Relaxed surfaces of Hf5ZrC4 (C2/m)

Miller indices refer to the conventional cell with roughly a = 14.3 Å, b = 3.3 Å, c = 6.6 Å, beta = 104.3°. A slab's termination, or an adsorbate's site, needn't be the most stable one. Unless it was free, the lattice is the bulk crystal's, which may come from another functional.

A (100) slab with C added as an adsorbate (17 C, 20 Hf and 4 Zr atoms), relaxed in r2SCAN with the first 26 atoms held:
41
Lattice="-6.606 0 0 -3.303 -6.6045 0 0 0 26.5781" pbc="T T F"
C -6.606 -0.215 6.225
C -3.303 -0.215 6.225
Hf -8.257 -5.299 6.401
Hf -4.954 -5.299 6.401
Hf -4.954 -1.749 6.382
Hf -1.651 -1.749 6.382
C -8.257 -5.151 8.597
C -4.954 -5.151 8.597
Hf -6.606 -3.512 8.552
Hf -3.303 -3.512 8.552
C -4.954 -1.909 8.565
C -1.651 -1.909 8.565
Zr -6.606 -0.225 8.623
Zr -3.303 -0.225 8.623
Hf -8.257 -5.274 10.854
Hf -4.954 -5.274 10.854
Hf -4.954 -1.79 10.873
Hf -1.651 -1.79 10.873
C -6.606 -0.209 10.936
C -3.303 -0.209 10.936
C -4.954 -1.973 13.142
C -1.651 -1.973 13.142
Hf -6.606 -3.512 13.224
Hf -3.303 -3.512 13.224
Hf -6.606 -0.392 13.205
Hf -3.303 -0.392 13.205
Hf -4.954 -5.273 15.52
C -6.607 -3.642 15.485
C -3.302 -3.642 15.485
Zr -4.954 -1.97 15.468
Zr -1.652 -1.944 15.465
C -6.608 -0.269 15.519
C -3.301 -0.269 15.519
Hf -8.257 -5.273 15.57
Hf -6.671 -3.538 17.708
Hf -3.238 -3.538 17.708
Hf -6.542 -0.383 17.723
Hf -3.367 -0.383 17.723
C -8.257 -5.264 17.818
C -4.955 -1.955 17.867
C -1.651 -1.975 17.868

A (100) slab with O added as an adsorbate (16 C, 20 Hf, 1 O and 4 Zr atoms), relaxed in r2SCAN with the first 26 atoms held:
41
Lattice="-6.606 0 0 -3.303 -6.6045 0 0 0 26.5781" pbc="T T F"
C -6.606 -0.215 6.225
C -3.303 -0.215 6.225
Hf -8.257 -5.299 6.401
Hf -4.954 -5.299 6.401
Hf -4.954 -1.749 6.382
Hf -1.651 -1.749 6.382
C -8.257 -5.151 8.597
C -4.954 -5.151 8.597
Hf -6.606 -3.512 8.552
Hf -3.303 -3.512 8.552
C -4.954 -1.909 8.565
C -1.651 -1.909 8.565
Zr -6.606 -0.225 8.623
Zr -3.303 -0.225 8.623
Hf -8.257 -5.274 10.854
Hf -4.954 -5.274 10.854
Hf -4.954 -1.79 10.873
Hf -1.651 -1.79 10.873
C -6.606 -0.209 10.936
C -3.303 -0.209 10.936
C -4.954 -1.973 13.142
C -1.651 -1.973 13.142
Hf -6.606 -3.512 13.224
Hf -3.303 -3.512 13.224
Hf -6.606 -0.392 13.205
Hf -3.303 -0.392 13.205
Zr -1.651 -1.95 15.448
Hf -8.257 -5.272 15.51
Hf -4.955 -5.269 15.524
C -6.618 -3.637 15.495
C -3.291 -3.637 15.495
Zr -4.954 -1.956 15.451
C -6.595 -0.264 15.521
C -3.315 -0.264 15.521
Hf -6.647 -3.493 17.673
Hf -3.261 -3.493 17.672
Hf -6.566 -0.414 17.686
Hf -3.343 -0.414 17.686
O -8.259 -5.255 17.764
C -4.955 -1.962 17.863
C -1.652 -1.956 17.868

A (100) slab (8 C, 10 Hf and 2 Zr atoms), relaxed in RPBE:
20
Lattice="3.3284 0 0 0 6.6521 0 0 0 26.6836" pbc="T T F"
C 0 6.448 7.472
Hf 1.664 4.904 7.637
Hf 1.664 1.329 7.654
Hf 0 3.13 9.824
C 1.664 4.747 9.84
C 1.664 1.477 9.867
Zr 0 6.441 9.894
Hf 1.664 1.358 12.14
Hf 1.664 4.867 12.165
C 0 6.458 12.225
Hf 0 3.135 14.544
C 1.664 4.687 14.459
Hf 0 6.278 14.519
C 0 3.017 16.816
Zr 1.664 4.705 16.79
C 0 6.398 16.843
Hf 1.664 1.364 16.86
Hf 0 3.165 19.03
Hf 0 6.242 19.046
C 1.664 4.698 19.211

A (100) slab with CO added as an adsorbate (17 C, 20 Hf, 1 O and 4 Zr atoms), relaxed in RPBE with the first 26 atoms held:
42
Lattice="-6.6568 0 0 -3.3284 -6.6521 0 0 0 26.6836" pbc="T T F"
C -6.657 -0.204 6.222
C -3.328 -0.204 6.222
Hf -8.321 -5.324 6.404
Hf -4.993 -5.324 6.404
Hf -4.993 -1.748 6.387
Hf -1.664 -1.748 6.387
C -8.321 -5.175 8.617
C -4.993 -5.175 8.617
Hf -6.657 -3.522 8.574
Hf -3.328 -3.522 8.574
C -4.993 -1.905 8.59
C -1.664 -1.905 8.59
Zr -6.657 -0.211 8.644
Zr -3.328 -0.211 8.644
Hf -8.321 -5.294 10.89
Hf -4.993 -5.294 10.89
Hf -4.993 -1.785 10.915
Hf -1.664 -1.785 10.915
C -6.657 -0.194 10.975
C -3.328 -0.194 10.975
C -4.993 -1.965 13.209
C -1.664 -1.965 13.209
Hf -6.657 -3.517 13.294
Hf -3.328 -3.517 13.294
Hf -6.657 -0.374 13.269
Hf -3.328 -0.374 13.269
Zr -1.672 -1.961 15.546
Zr -5 -1.938 15.545
Hf -8.322 -5.29 15.593
Hf -4.97 -5.291 15.648
C -6.657 -3.64 15.579
C -3.34 -3.648 15.57
C -6.667 -0.25 15.601
C -3.33 -0.255 15.61
Hf -6.642 -3.513 17.795
Hf -3.401 -3.546 17.846
Hf -3.314 -0.396 17.811
Hf -6.729 -0.363 17.861
C -5.106 -5.283 18.009
C -5.024 -1.954 17.979
C -1.696 -1.964 17.976
O -3.953 -5.275 18.993
